Relaxed surfaces of Li11S16Sb3TaRb (P-1)

Miller indices refer to the conventional cell with roughly a = 7.9 Å, b = 6.4 Å, c = 29.4 Å, alpha = 89.1°, beta = 94.1°, gamma = 89.8°. A slab's termination, or an adsorbate's site, needn't be the most stable one. Unless it was free, the lattice is the bulk crystal's, which may come from another functional.

A (001) slab (22 Li, 2 Rb, 32 S, 6 Sb and 2 Ta atoms), relaxed in r2SCAN+rVV10:
64
Lattice="6.3825 0 0 0.0167 7.9135 0 0 0 43.6091" pbc="T T F"
Rb 4.584 0.124 8.051
S 1.502 7.781 8.994
S 1.669 4.041 9.051
Li 3.825 4.011 10.02
Ta 0.987 5.907 10.173
S 5.108 5.928 10.332
Li 1.109 1.947 10.383
S 5.019 2.043 10.548
S 1.858 5.927 12.297
Li 4.295 5.971 12.627
S 1.91 1.974 12.714
Sb 4.259 1.962 12.746
Li 1.089 4.039 13.674
Li 1.13 7.822 13.673
S 5.045 0.05 13.845
S 5.017 3.897 13.838
S 1.823 4.021 16.02
S 1.835 7.85 16.023
Li 4.248 0.04 16.148
Li 4.254 3.924 16.142
Sb 1.066 5.936 17.136
S 5.103 5.938 17.121
Li 1.099 1.981 17.254
S 5.028 1.981 17.343
S 1.884 5.934 19.332
Li 4.329 5.936 19.408
Sb 4.228 1.979 19.547
S 1.881 1.979 19.55
Li 1.092 4.015 20.534
Li 1.104 7.859 20.534
S 4.997 0.054 20.637
S 5.002 3.901 20.638
S 1.397 4.012 22.971
S 1.403 7.859 22.972
Li 5.296 0.055 23.075
Li 5.307 3.899 23.075
Sb 2.171 5.935 24.062
S 4.518 5.934 24.059
Li 2.071 1.978 24.201
S 4.515 1.979 24.278
S 1.371 5.933 26.266
Li 5.301 5.933 26.355
S 1.297 1.976 26.488
Sb 5.334 1.978 26.473
Li 2.145 3.99 27.467
Li 2.151 7.874 27.462
S 4.565 0.064 27.586
S 4.577 3.893 27.589
S 1.382 4.016 29.772
S 1.354 7.863 29.764
Li 5.269 0.091 29.936
Li 5.31 3.874 29.935
S 4.489 5.939 30.895
Sb 2.14 5.952 30.863
Li 2.104 1.943 30.982
S 4.541 1.986 31.312
S 1.38 5.87 33.061
Li 5.29 5.966 33.226
S 1.291 1.985 33.278
Ta 5.412 2.007 33.436
Li 2.574 3.902 33.589
S 4.897 0.132 34.615
S 4.731 3.873 34.558
Rb 1.815 7.79 35.558

A (103) slab (44 Li, 4 Rb, 64 S, 12 Sb and 4 Ta atoms), relaxed in r2SCAN+rVV10 with the first 70 atoms held:
128
Lattice="6.3825 0 0 -0.4509 38.9064 0 0 0 30.7606" pbc="T T F"
S 1.336 32.71 12.196
S 4.502 26.653 12.272
Li 0.591 26.796 12.291
Li 3.765 32.698 12.337
Li 4.783 14.424 12.459
S 0.849 14.638 12.51
Rb 4.56 5.063 12.719
Ta 0.981 2.102 12.802
S 4.382 8.467 12.776
S 5.113 1.949 12.873
S 1.38 28.966 12.936
Li 3.825 28.923 12.979
Li 1.571 22.699 13.193
S 4.017 22.657 13.236
S 0.735 10.767 13.299
S 1.466 4.249 13.396
Ta 4.867 10.614 13.371
Rb 1.288 7.653 13.454
S 4.548 36.984 13.663
Li 0.614 37.198 13.714
Li 1.632 18.924 13.835
Li 4.806 24.827 13.882
S 0.895 24.969 13.9
S 4.061 18.913 13.977
S 1.819 0.565 14.271
Li 4.251 0.318 14.447
Li 0.614 33.151 14.536
S 3.974 15.093 14.63
S 4.545 33.087 14.582
Sb 1.625 15.091 14.68
S 0.795 20.987 14.712
Sb 4.832 21.008 14.687
Li 1.858 11.576 15.172
Li 0.604 29.343 15.174
Li 3.778 35.281 15.226
S 1.344 35.426 15.244
S 4.513 29.345 15.317
S 0.852 17.195 15.358
S 4.155 11.065 15.498
Li 4.793 17.172 15.521
Li 1.08 4.517 15.893
S 4.988 4.487 15.929
S 1.398 31.427 16.047
Sb 3.745 31.436 16.041
Sb 1.669 25.425 16.064
S 4.016 25.433 16.057
Li 4.784 13.437 16.212
S 0.877 13.467 16.175
Li 1.072 0.782 16.584
S 1.709 6.889 16.607
S 5.013 0.759 16.746
S 0.9 27.515 16.788
Li 4.007 6.378 16.932
S 4.07 21.435 16.861
Li 1.636 21.579 16.879
Li 4.81 27.518 16.93
Sb 4.24 2.863 17.425
Sb 0.582 35.853 17.417
S 4.619 35.873 17.392
S 1.891 2.861 17.474
S 0.869 23.774 17.522
Li 4.799 23.71 17.569
Li 1.613 17.636 17.658
S 4.045 17.389 17.833
S 1.352 37.948 18.128
S 4.518 31.891 18.204
Li 0.608 32.034 18.223
Li 3.782 37.936 18.269
Li 4.799 19.662 18.391
S 0.866 19.876 18.441
S 0.999 19.973 7.881
Li 5.062 19.977 8.062
S 4.487 27.749 8.546
Li 0.453 28.015 8.991
S 4.483 24.058 9.339
S 1.285 30.248 9.295
Li 0.544 24.009 9.407
Li 3.634 29.756 9.487
S 4.47 38.091 9.923
Sb 1.619 20.148 10.101
S 4.001 20.166 10.109
S 1.411 26.121 10.084
Sb 3.783 26.142 10.085
Li 0.418 38.405 10.412
S 1.708 1.73 10.678
S 4.447 34.401 10.748
Li 0.433 34.458 10.877
Li 3.981 1.067 10.995
S 0.862 22.214 10.951
Li 4.764 22.287 10.983
S 0.974 18.383 11.48
Sb 0.565 30.619 11.478
S 4.598 30.63 11.465
S 1.414 36.526 11.518
Sb 3.785 36.498 11.481
Li 5.03 18.831 11.782
S 4.072 12.144 11.871
Li 1.729 12.477 12.035
Li 3.635 34.056 18.543
Rb 4.561 10.309 18.628
Ta 0.996 7.415 18.723
S 4.426 13.675 18.679
S 5.111 7.214 18.816
Li 1.865 27.635 18.976
S 1.294 34.244 18.963
S 1.433 9.583 19.183
Ta 4.873 15.827 19.288
S 0.742 16.042 19.296
S 4.193 28.081 19.266
Li 0.905 3.939 19.364
Rb 1.339 12.918 19.412
S 4.979 3.237 19.611
Li 1.64 24.171 19.777
S 4.07 24.241 19.815
Li 4.136 5.441 20.049
S 1.823 5.967 20.278
Sb 1.618 20.376 20.624
S 3.988 20.353 20.59
S 0.846 26.283 20.636
Sb 4.848 26.316 20.641
Li 4.937 22.477 21.133
Li 1.87 16.904 21.167
S 0.933 22.475 21.341
S 4.129 16.198 21.406
Li 4.99 18.44 21.652
S 0.924 18.801 22.198
Li 1.928 26.347 22.688
S 4.245 26.509 22.861

A (103) slab (66 Li, 6 Rb, 96 S, 18 Sb and 6 Ta atoms), relaxed in r2SCAN+rVV10 with the first 72 atoms held:
192
Lattice="6.3825 0 0 -0.4509 38.9064 0 0 0 36.6924" pbc="T T F"
Li 1.858 11.576 15.172
Li 0.604 29.343 15.174
Li 3.778 35.281 15.226
S 1.344 35.426 15.244
S 4.513 29.345 15.317
S 0.852 17.195 15.358
S 4.155 11.065 15.498
Li 4.793 17.172 15.521
Li 1.08 4.517 15.893
S 4.988 4.487 15.929
S 1.398 31.427 16.047
Sb 3.745 31.436 16.041
Sb 1.669 25.425 16.064
S 4.016 25.433 16.057
Li 4.784 13.437 16.212
S 0.877 13.467 16.175
Li 1.072 0.782 16.584
S 1.709 6.889 16.607
S 5.013 0.759 16.746
S 0.9 27.515 16.788
Li 4.007 6.378 16.932
S 4.07 21.435 16.861
Li 1.636 21.579 16.879
Li 4.81 27.518 16.93
Sb 4.24 2.863 17.425
Sb 0.582 35.853 17.417
S 4.619 35.873 17.392
S 1.891 2.861 17.474
S 0.869 23.774 17.522
Li 4.799 23.71 17.569
Li 1.613 17.636 17.658
S 4.045 17.389 17.833
S 1.352 37.948 18.128
S 4.518 31.891 18.204
Li 0.608 32.034 18.223
Li 3.782 37.936 18.269
Li 4.799 19.662 18.391
S 0.866 19.876 18.441
Ta 0.998 7.34 18.733
Rb 4.577 10.301 18.65
S 4.399 13.705 18.708
S 5.13 7.187 18.805
S 1.397 34.204 18.868
Li 3.842 34.161 18.911
Li 1.588 27.938 19.125
S 0.752 16.005 19.231
S 4.034 27.895 19.168
S 1.483 9.487 19.328
Ta 4.883 15.852 19.303
Rb 1.305 12.891 19.386
S 5.015 3.316 19.595
Li 1.082 3.53 19.646
Li 1.649 24.163 19.767
Li 4.823 30.065 19.814
S 0.912 30.207 19.832
S 4.078 24.151 19.908
S 1.836 5.803 20.203
Li 4.268 5.556 20.378
S 4.562 38.325 20.514
Li 0.631 38.389 20.468
Sb 1.642 20.329 20.611
S 3.991 20.331 20.562
S 0.812 26.225 20.644
Sb 4.849 26.246 20.619
Li 1.874 16.814 21.104
Li 0.621 34.581 21.106
Li 4.245 1.613 21.157
S 1.811 1.758 21.175
S 4.53 34.583 21.248
S 0.868 22.433 21.29
S 4.172 16.304 21.43
Li 4.81 22.41 21.453
S 0.785 21.293 8.04
Li 4.762 21.571 8.189
S 4.528 27.701 8.406
Li 0.495 27.939 8.895
Li 0.705 23.677 9.235
S 4.6 23.972 9.171
S 1.324 30.164 9.31
Li 3.679 29.66 9.48
S 1.456 25.966 9.852
Sb 3.813 26.05 9.89
S 4.486 38.037 9.882
S 3.869 20.372 10.007
Sb 1.514 20.622 10.165
Li 0.419 38.397 10.44
S 1.738 1.738 10.694
S 4.478 34.356 10.741
Li 3.996 1.021 10.928
Li 0.472 34.354 10.941
Li 4.785 22.416 11.075
S 0.799 18.633 11.156
S 0.861 22.523 11.361
Sb 0.587 30.503 11.493
S 4.618 30.542 11.473
S 1.424 36.473 11.49
Sb 3.796 36.456 11.45
Li 4.846 18.944 11.64
S 4.026 11.963 11.826
Li 1.713 12.511 12.045
S 4.57 26.536 12.069
Li 0.688 26.61 12.096
S 1.361 32.578 12.265
Li 3.799 32.649 12.309
S 0.862 14.721 12.479
Rb 4.527 5.017 12.684
S 5.127 1.903 12.793
Ta 0.996 2.111 12.81
Li 4.955 13.974 12.752
S 4.43 8.352 12.943
S 1.36 28.805 12.922
Li 3.834 28.792 12.972
S 0.747 10.735 13.29
S 4.008 22.661 13.313
S 1.443 4.264 13.427
Ta 4.863 10.525 13.385
Rb 1.299 7.632 13.455
Li 1.516 18.808 13.557
Li 1.625 22.662 13.563
S 4.545 36.974 13.626
Li 0.62 37.161 13.689
S 4.015 18.916 13.932
Li 4.806 24.847 13.865
S 0.893 24.94 13.918
S 1.818 0.54 14.258
Li 4.261 0.318 14.427
S 3.963 15.095 14.614
Li 0.601 33.143 14.563
S 4.536 33.083 14.572
Sb 1.603 15.092 14.664
Sb 4.833 20.977 14.704
S 0.786 20.785 14.782
Li 1.104 9.745 21.783
S 5.013 9.795 21.854
S 4.052 30.892 21.915
Sb 1.715 30.714 21.963
S 1.417 36.657 21.978
Sb 3.774 36.667 21.977
S 0.909 18.711 22.123
Li 4.822 18.666 22.104
Li 1.107 6.026 22.538
S 1.733 12.085 22.488
S 5.04 6.085 22.646
Li 4.082 11.799 22.705
S 4.091 26.729 22.774
Li 1.659 26.808 22.82
S 0.92 32.767 22.78
Li 4.882 29.008 23.144
Li 4.781 32.898 23.137
S 0.894 29.021 23.35
Sb 1.082 2.224 23.372
S 5.092 2.236 23.358
S 1.902 8.134 23.411
Sb 4.254 8.179 23.357
Li 1.63 22.949 23.622
S 4.09 22.784 23.79
Li 0.445 37.54 23.947
Li 4.144 4.329 23.979
S 1.766 4.311 24.115
S 4.491 37.007 24.167
Li 4.137 0.347 24.474
Li 4.806 25.09 24.464
S 0.897 25.211 24.52
Ta 1.02 12.738 24.567
Rb 4.617 15.676 24.61
S 4.437 19.042 24.578
S 5.132 12.569 24.653
S 1.785 0.61 24.902
S 1.481 14.923 24.938
Li 1.81 32.754 25.052
Ta 4.884 21.185 25.226
Li 0.917 9.291 25.263
S 0.756 21.38 25.27
S 4.104 29.222 25.345
Rb 1.365 18.265 25.354
S 4.994 8.58 25.534
Li 1.672 29.35 25.545
S 4.142 33.1 25.556
Li 4.126 10.796 25.874
S 1.821 11.339 26.177
Sb 4.868 31.104 26.53
Sb 1.649 25.723 26.696
S 4.007 25.749 26.718
S 0.843 31.34 26.683
Li 1.859 22.264 27.152
S 4.123 21.539 27.342
S 0.87 27.847 27.306
Li 4.749 28.033 27.354
Li 4.99 23.773 27.671
S 0.921 24.144 28.249
Li 1.907 29.927 28.339
S 4.24 30.385 28.664

A (1-10) slab (66 Li, 6 Rb, 96 S, 18 Sb and 6 Ta atoms), relaxed in r2SCAN+rVV10 with the first 82 atoms held:
192
Lattice="10.1771 0 0 -1.2495 29.2103 0 0 0 30.5343" pbc="T T F"
S 1.947 21.481 12.163
S 6.37 4.952 12.286
Rb 1.53 15.584 12.252
S 6.956 16.796 12.338
S 1.29 2.515 12.444
Li 1.853 11.626 12.482
Li -0.077 27.071 12.558
Li 6.877 9.443 12.674
Li 5 24.934 12.652
Li 1.776 4.839 12.927
Li -0.1 20.33 12.905
Li 6.854 2.702 13.021
Li 4.924 18.147 13.097
S 5.487 27.258 13.135
S -0.179 12.976 13.242
Rb 5.247 14.189 13.327
S 0.407 24.82 13.294
S 4.83 8.292 13.416
S 5.503 20.463 13.54
S 9.911 6.114 13.569
Li 3.406 28.278 13.74
S 4.842 1.515 13.832
S 0.365 18.11 13.765
Li 0.172 8.484 14.02
Li 8.488 23.866 13.963
Li 8.328 17.498 14.146
Li 3.399 21.468 14.133
Li 5.323 6.025 14.15
S 8.945 28.405 14.289
Li 0.207 1.639 14.389
S 3.404 11.689 14.411
S 8.381 9.852 14.565
S 3.863 23.823 14.565
S 8.938 21.595 14.719
S 3.324 4.868 14.831
S 3.574 16.787 14.764
S 8.395 2.87 14.914
Ta 8.973 12.007 15.043
Sb 6.963 27.351 14.958
Sb 3.838 9.52 15.146
Sb 1.886 24.956 15.11
Sb 8.904 5.098 15.425
Sb 6.952 20.534 15.388
Ta 1.817 18.046 15.491
Sb 3.827 2.703 15.577
S 2.395 27.184 15.621
S 7.466 25.186 15.704
S 1.852 8.459 15.815
S 7.217 13.267 15.77
S 6.927 6.231 15.969
S 2.41 20.202 15.969
S 7.387 18.365 16.123
Li 0.406 28.415 16.145
S 1.845 1.649 16.245
Li 7.391 8.586 16.402
Li 2.462 12.556 16.388
Li 5.467 24.029 16.384
Li 0.441 21.57 16.515
Li 2.302 6.187 16.572
S 5.949 28.539 16.702
Li 7.384 1.775 16.794
S 0.248 11.943 16.77
S 5.287 9.59 16.994
S 0.879 23.94 16.965
S 5.96 21.762 17.118
S 0.206 5.234 17.241
Rb 5.543 15.865 17.207
S 0.793 17.077 17.293
S 5.304 2.796 17.399
Li 5.866 11.907 17.437
Li 3.936 27.352 17.513
Li 0.713 9.724 17.629
Li 9.014 25.215 17.607
Li 5.79 5.12 17.882
Li 3.914 20.611 17.86
Li 0.69 2.983 17.976
Li 8.937 18.428 18.052
S -0.677 27.539 18.09
S 3.834 13.258 18.197
S 4.42 25.101 18.249
Rb 9.26 14.47 18.282
S 8.843 8.573 18.371
Rb 2.225 11.748 7.752
S 1.747 27.752 8.077
S 6.87 24.255 8.211
S 0.271 7.772 8.343
S 5.65 12.896 8.415
S 5.867 5.944 8.535
S 1.71 20.195 8.605
Li 2.934 0.979 8.68
S 0.571 1.271 8.756
S 6.66 17.782 8.797
Li 8.3 6.414 8.882
Li 6.805 20.154 9.039
Li -0.367 28.082 9.101
Li 4.819 23.909 9.216
Li 1.371 5.885 9.318
Li 5.969 8.276 9.33
S 9.542 11.303 9.315
S 5.133 28.181 9.378
S 4.164 9.734 9.547
Li 1.412 18.025 9.479
Li 6.479 1.314 9.65
S 0.06 23.712 9.59
S 4.498 2.607 9.879
S 9.618 4.641 9.929
S -0.346 16.534 9.879
Li 0.097 21.419 9.902
S 5.059 21.523 9.88
Sb 3.059 27.329 9.951
Sb -0.301 9.174 10.122
Sb 8.159 24.632 10.073
Ta 4.917 11.825 10.194
Li 5.232 16.769 10.335
Sb 4.968 4.875 10.398
Sb 3.113 20.354 10.442
Ta 8.083 17.765 10.538
Sb 9.998 2.426 10.623
S 3.452 25.109 10.677
S 8.591 26.876 10.67
S 7.882 8.089 10.863
S 3.122 13.064 10.946
S 8.538 20.009 10.888
S 2.991 5.971 11.029
S 3.382 18.081 11.102
Li 6.649 28.113 11.231
Li 8.672 12.346 11.264
S 8.06 1.385 11.412
Li 3.357 8.401 11.402
Li 1.54 23.904 11.427
Li 8.488 5.851 11.712
Li 6.666 21.482 11.749
S 1.932 28.389 11.738
S 6.509 11.691 11.84
Li 3.441 1.613 11.869
S 1.177 9.236 11.968
S 7.101 23.767 12.02
S 3.689 6.287 18.514
S -0.564 20.818 18.567
S 4.281 18.363 18.695
Li 7.349 28.441 18.666
S 8.858 1.665 18.797
Li 4.125 8.572 18.786
Li 2.303 24.203 18.822
Li 9.25 6.15 19.108
Li 7.433 21.653 19.132
S 2.73 28.669 19.123
Li 4.141 1.941 19.304
Li 2.119 17.708 19.27
S 7.408 11.973 19.432
S 7.799 24.083 19.505
S 2.252 10.045 19.646
S 7.668 16.99 19.588
S 2.908 21.965 19.671
S 2.2 3.178 19.864
S 7.338 4.945 19.857
Sb 0.793 27.628 19.911
Ta 2.707 12.288 19.996
Sb 7.677 9.7 20.092
Sb 5.822 25.179 20.137
Li 5.558 13.285 20.199
Ta 5.873 18.229 20.34
Sb 0.914 20.88 20.412
Sb 2.631 5.422 20.461
Sb 7.731 2.725 20.583
Li 0.516 8.635 20.633
S 1.172 25.413 20.605
S 5.731 8.531 20.655
S 0.96 13.52 20.655
S 6.293 27.446 20.656
S 0.553 6.342 20.944
Li 4.311 28.74 20.884
S 6.626 20.32 20.988
Li 9.378 12.029 21.055
S 5.657 1.873 21.156
S 1.248 18.751 21.219
Li 4.821 21.778 21.205
Li -0.758 24.169 21.216
Li 5.971 6.145 21.318
Li 0.98 1.972 21.433
Li 3.985 9.899 21.495
S 4.13 12.272 21.737
Li 2.49 23.64 21.652
S 0.042 28.783 21.778
S 9.08 9.859 21.929
Li 7.856 29.075 21.854
S 4.923 24.11 21.999
S 5.141 17.157 22.119
S 0.342 22.282 22.191
S 3.92 5.799 22.323
S 9.043 2.302 22.457
Rb 8.565 18.306 22.782

A (01-1) slab (44 Li, 4 Rb, 64 S, 12 Sb and 4 Ta atoms), relaxed in r2SCAN+rVV10 with the first 68 atoms held:
128
Lattice="7.9135 0 0 -1.9976 29.9658 0 0 0 30.8266" pbc="T T F"
S 0.067 6.655 12.318
S 3.899 6.673 12.314
S 2.031 24.76 12.301
S 5.862 24.778 12.297
Li 0.074 9.087 12.495
Li 3.874 9.119 12.486
Ta 3.893 18.926 12.839
Li -0.104 19.177 12.873
S 1.991 3.435 13.028
S 5.943 3.225 13.069
S -0.013 21.59 13.136
S 3.98 21.187 13.166
Li 5.937 5.636 13.304
Sb 1.989 5.76 13.317
S 5.762 17.854 13.586
S 2.002 18.05 13.781
Sb -0.008 28.737 13.833
S 2.088 12.866 14.004
Rb 0.144 15.366 13.986
Li 3.948 28.618 13.953
Li 0.065 2.448 14.063
Li 3.913 2.449 14.068
S 6.032 12.78 14.162
S 0.065 0.008 14.335
S 3.914 0.009 14.331
Li 1.927 25.413 14.648
Li 5.965 25.436 14.638
S -0.027 9.527 14.9
S 4.059 9.559 14.898
Li 4.03 13.739 14.947
S -0.007 26.777 15.118
S 3.944 26.569 15.234
Sb 5.987 10.804 15.397
Li 1.99 10.861 15.363
Sb -0.044 22.096 15.43
Li 3.952 22.039 15.463
S 1.999 6.331 15.592
S 5.95 6.123 15.708
Li 1.913 19.16 15.88
S 1.884 23.341 15.928
S 5.97 23.373 15.927
Li -0.022 7.464 16.189
Li 4.016 7.487 16.179
S -0.038 2.927 16.491
S 4.026 2.925 16.495
S -0.089 20.12 16.665
Li 4.028 0.485 16.759
Li 7.875 0.486 16.763
Rb 5.799 17.534 16.841
S 3.855 20.034 16.823
Li 1.995 4.282 16.874
Sb 5.951 4.163 16.993
S 3.941 14.85 17.046
S 0.181 15.046 17.24
Sb 3.954 27.14 17.51
Li 0.006 27.264 17.523
S 5.956 11.31 17.691
S 1.963 11.713 17.661
S 3.952 29.464 17.798
S 0 29.675 17.758
Li 6.047 13.723 17.954
Ta 2.049 13.973 17.988
Li 2.069 23.781 18.341
Li 5.869 23.812 18.332
S 0.081 8.122 18.529
S 3.912 8.14 18.526
S 2.044 26.227 18.513
S 5.875 26.245 18.509
S 5.616 11.283 8.125
S -0.076 8.002 8.511
S 4.01 7.932 8.634
S 3.94 25.193 8.97
Li 1.948 9.116 9.125
Sb 5.926 9.227 9.063
S 5.964 4.599 9.414
Li -0.277 6.147 9.974
Li 4.243 6.064 10.014
Li 4.145 11.321 10.009
S -0.052 1.466 10.192
S 4.045 1.483 10.178
Rb 5.73 16.115 10.298
S 3.731 18.631 10.658
Li 1.994 2.479 10.828
Sb 5.957 2.694 10.753
S 3.962 13.481 10.943
S 0.207 13.712 11.006
Li 2.111 29.244 10.995
Li 5.778 29.231 11.01
S 2.045 10.357 11.246
Sb 3.941 25.64 11.154
S 5.915 9.795 11.426
S -0.009 28.241 11.535
Li -0.005 25.806 11.563
Li 6.24 12.262 11.726
S 3.938 27.961 11.687
Ta 2.035 12.622 11.766
Li 2.13 22.424 12.432
Li 5.786 22.45 12.4
Li 0.157 10.45 18.427
Li 3.813 10.476 18.395
S 2.005 4.939 19.139
Ta 3.908 20.278 19.061
Li -0.297 20.638 19.101
S 5.952 4.659 19.291
Li 5.948 7.094 19.264
S 0.028 23.104 19.401
S 3.898 22.542 19.58
Sb 2.002 7.26 19.673
Li 0.165 3.669 19.817
Li 3.832 3.656 19.831
S 5.736 19.188 19.821
S 1.981 19.419 19.884
Li 5.947 0.455 19.999
Sb 1.984 0.24 20.074
S 2.212 14.269 20.168
Rb 0.213 16.785 20.529
S 0.079 1.468 20.634
S 3.895 1.452 20.648
Li 1.798 21.579 20.817
Li 1.7 26.836 20.813
Li -1.694 26.753 20.853
S -0.022 28.301 21.413
Li 3.995 23.784 21.702
Sb 0.017 23.673 21.763
S 2.003 7.707 21.857
S 1.933 24.968 22.193
S 6.019 24.898 22.316
S 0.327 21.617 22.702

A (11-1) slab (66 Li, 6 Rb, 96 S, 18 Sb and 6 Ta atoms), relaxed in r2SCAN+rVV10 with the first 92 atoms held:
192
Lattice="10.1561 0 0 4.2736 29.4505 0 0 0 31.4069" pbc="T T F"
S 11.767 20.118 12.308
S 8.18 28.483 12.3
S 0.732 4.96 12.356
Li 10.368 9.466 12.36
Li 8.653 23.935 12.364
S 6.617 18.28 12.467
S 5.793 2.543 12.709
Li 3.542 21.555 12.706
S 7.207 13.216 12.875
S 13.244 23.939 12.95
Li 5.295 4.898 12.989
Li 8.793 17.602 13.06
S 2.293 8.417 13.229
Li 10.188 27.366 13.212
Li 10.398 2.778 13.27
S 8.136 21.727 13.253
Li 11.792 12.542 13.423
S 7.341 6.204 13.533
Li 5.134 25.245 13.493
S 3.222 16.927 13.608
Li 6.887 8.588 13.776
S 4.637 27.6 13.773
S 3.813 11.864 14.015
Li 1.776 6.208 14.118
Li 10.218 20.677 14.123
S 9.697 25.183 14.126
S 2.249 1.66 14.182
S 8.818 10.025 14.174
Li 6.715 28.667 14.288
Li 5.059 18.501 14.379
Ta 8.359 12.228 14.577
Li 6.88 1.832 14.721
S 4.621 20.863 14.741
S 11.339 28.837 14.832
S 3.764 5.087 14.897
Sb 3.307 9.756 14.87
Li 11.798 24.313 14.871
S 9.6 18.52 15.041
S 10.279 13.375 15.054
S 8.868 3.103 15.152
Rb 5.122 14.619 15.245
Li 6.741 21.882 15.272
Sb 8.354 5.366 15.472
S 6.264 24.278 15.492
S 5.274 8.72 15.611
Sb 13.322 27.844 15.586
Sb 3.263 2.992 15.821
S 11.311 22.116 15.796
S 10.321 6.558 15.915
Sb 8.231 25.47 15.935
Li 9.843 8.954 16.135
Rb 11.463 16.217 16.162
S 7.717 27.733 16.255
S 6.985 12.316 16.366
S 6.305 17.461 16.353
Li 4.787 6.523 16.536
Sb 3.121 21.08 16.536
S 12.82 25.749 16.51
S 5.245 1.999 16.575
S 1.807 9.973 16.665
Li 9.705 29.004 16.686
Ta 8.226 18.608 16.83
Li 11.526 12.335 17.028
Li 9.87 2.169 17.119
S 7.767 20.811 17.233
S 14.336 29.176 17.225
S 6.888 5.653 17.28
Li 6.367 10.159 17.284
Li 4.653 24.628 17.289
S 12.772 18.972 17.392
S 1.792 3.236 17.634
Li 9.698 22.248 17.631
S 3.207 13.909 17.799
Li 1.295 5.591 17.914
S 9.243 24.632 17.874
Li 4.792 18.295 17.984
Li 6.187 28.059 18.136
Li 6.397 3.47 18.195
S 8.448 9.109 18.154
S 4.136 22.419 18.178
Li 7.792 13.234 18.347
Li 11.29 25.938 18.418
S 3.341 6.897 18.457
S 9.377 17.62 18.532
Li 2.887 9.281 18.701
S 10.792 28.293 18.698
S 9.968 12.557 18.939
Li 7.932 6.901 19.043
Li 6.217 21.37 19.047
S 8.405 2.353 19.107
S 4.818 10.718 19.099
S 5.697 25.876 19.051
S 11.444 12.76 8.104
S 6.34 7.548 8.302
S 1.321 5.553 8.559
Li 4.937 10.625 8.848
S 8.336 27.109 8.808
S 7.331 11.002 8.908
Li 11.046 7.864 8.984
S 2.715 9.489 9.147
S 13.483 24.695 9.193
S 6.703 0.726 9.273
Li 13.273 27.138 9.279
Li 5.751 5.548 9.378
Li 8.485 24.902 9.55
S 7.76 4.314 9.839
Ta 2.186 11.644 9.78
S 8.494 20.32 9.783
Sb 7.297 8.906 9.879
Rb 8.906 13.542 9.917
Li 9.654 18.283 9.916
Li 0.642 1.484 10.04
S 3.102 17.771 10.022
S 2.744 2.461 10.137
S 4.96 28.385 10.142
Li 9.724 28.524 10.238
S 4.213 12.613 10.257
Li 3.236 20.058 10.313
Sb 2.197 4.723 10.493
S 10.196 23.58 10.539
S 9.336 8.052 10.716
Li 4.936 23.81 10.653
Sb 6.954 27.319 10.652
S 5.089 21.432 10.833
Sb 7.267 2.308 10.867
S 4.153 5.884 11.124
Li 3.705 8.28 11.074
Rb 5.173 15.453 11.113
Sb 12.117 24.837 11.065
S 11.629 27.129 11.197
Li 9.997 21.385 11.314
Li 8.829 5.788 11.46
S 10.844 11.69 11.526
S 10.22 16.652 11.505
S 6.71 25.076 11.452
Sb 7.048 20.386 11.621
S 9.229 1.398 11.832
S 5.829 9.149 11.762
Li 5.439 11.508 12.048
Ta 12.131 17.833 11.954
Li 13.493 28.527 12.043
Li 3.658 1.667 12.157
Li 12.927 29.169 19.25
Li 3.092 2.309 19.364
Li 11.145 19.328 19.358
Ta 4.454 13.003 19.453
S 10.756 21.687 19.645
S 7.356 29.438 19.575
Sb 9.537 10.45 19.786
S 6.365 14.184 19.902
S 5.74 19.146 19.881
Li 7.756 25.048 19.947
S 9.875 5.76 19.955
Li 6.588 9.452 20.093
S 4.956 3.707 20.21
Sb 4.467 5.999 20.342
Rb 11.412 15.383 20.294
Li 12.88 22.556 20.333
S 12.431 24.952 20.283
Sb 9.318 28.528 20.54
S 11.495 9.404 20.574
S 7.249 22.785 20.691
Sb 9.631 3.517 20.755
Li 1.493 7.026 20.754
S 6.389 7.256 20.868
Sb 4.232 26.113 20.914
Li 3.193 10.778 21.094
S 12.372 18.223 21.15
Li 6.861 2.312 21.168
S 1.469 2.451 21.265
S 13.841 28.375 21.27
S 3.327 13.065 21.385
Li 5.787 29.352 21.367
Li 6.931 12.553 21.491
Rb 7.679 17.294 21.49
Sb 9.288 21.93 21.528
S 8.09 10.516 21.624
Ta 4.242 19.192 21.627
S 8.825 26.522 21.567
Li 8.1 5.934 21.856
Li 10.834 25.288 22.029
S 5.609 0.659 22.133
Li 3.311 3.698 22.128
S 3.102 6.141 22.214
S 3.714 21.347 22.26
Li 5.539 22.972 22.423
S 9.254 19.834 22.498
S 8.249 3.727 22.599
Li 11.647 20.211 22.559
S 5.108 25.283 22.848
S 10.245 23.288 23.105
S 5.14 18.076 23.303
